Relaxed structures: F-43m CdTe(110) on Fm-3m ZrO2(110)

2 cells of CdTe(110) on 3 of ZrO2(110), with [001] along [1-1-2]; the film is strained by −4.7% and −4.7% in the plane and +4.9% along its normal. The learned potential PET-MAD placed the film on the substrate, for up to three pairs of terminations. DFT then relaxed up to 6 Å on each side of the interface, with the rest of the substrate held and the rest of the film rigid, and the same atoms of each slab alone.

The strained slab of F-43m CdTe(110) alone (20 Cd and 20 Te atoms), relaxed in r2SCAN+rVV10:
40
Lattice="3.5926 5.0807 0 -7.1852 5.0807 0 0 0 35.84" pbc="T T F"
Te 0.066 6.814 6.776
Te -3.526 9.355 6.776
Cd 1.058 4.403 7.638
Cd -2.534 6.944 7.638
Cd -2.878 2.655 9.339
Cd -6.471 5.196 9.339
Te -0.088 2.791 9.531
Te -3.681 5.331 9.531
Cd 0.789 4.017 11.867
Cd -2.804 6.557 11.867
Te -0.031 6.67 11.867
Te -3.624 9.21 11.867
Cd -2.804 2.747 14.288
Te -0.031 2.859 14.288
Cd -6.396 5.287 14.288
Te -3.624 5.399 14.288
Cd 0.789 4.017 16.709
Cd -2.804 6.557 16.709
Te -0.031 6.67 16.709
Te -3.624 9.21 16.709
Cd -2.804 2.747 19.13
Te -0.031 2.859 19.131
Cd -6.396 5.287 19.13
Te -3.624 5.399 19.131
Cd 0.789 4.017 21.552
Cd -2.804 6.557 21.552
Te -0.031 6.67 21.552
Te -3.624 9.21 21.552
Cd -2.804 2.747 23.973
Te -0.031 2.859 23.973
Cd -6.396 5.287 23.973
Te -3.624 5.399 23.973
Te -0.087 6.602 26.309
Te -3.68 9.143 26.309
Cd 0.714 3.925 26.501
Cd -2.878 6.465 26.501
Cd -2.534 3.134 28.203
Cd -6.127 5.674 28.203
Te 0.066 3.004 29.064
Te -3.527 5.544 29.064
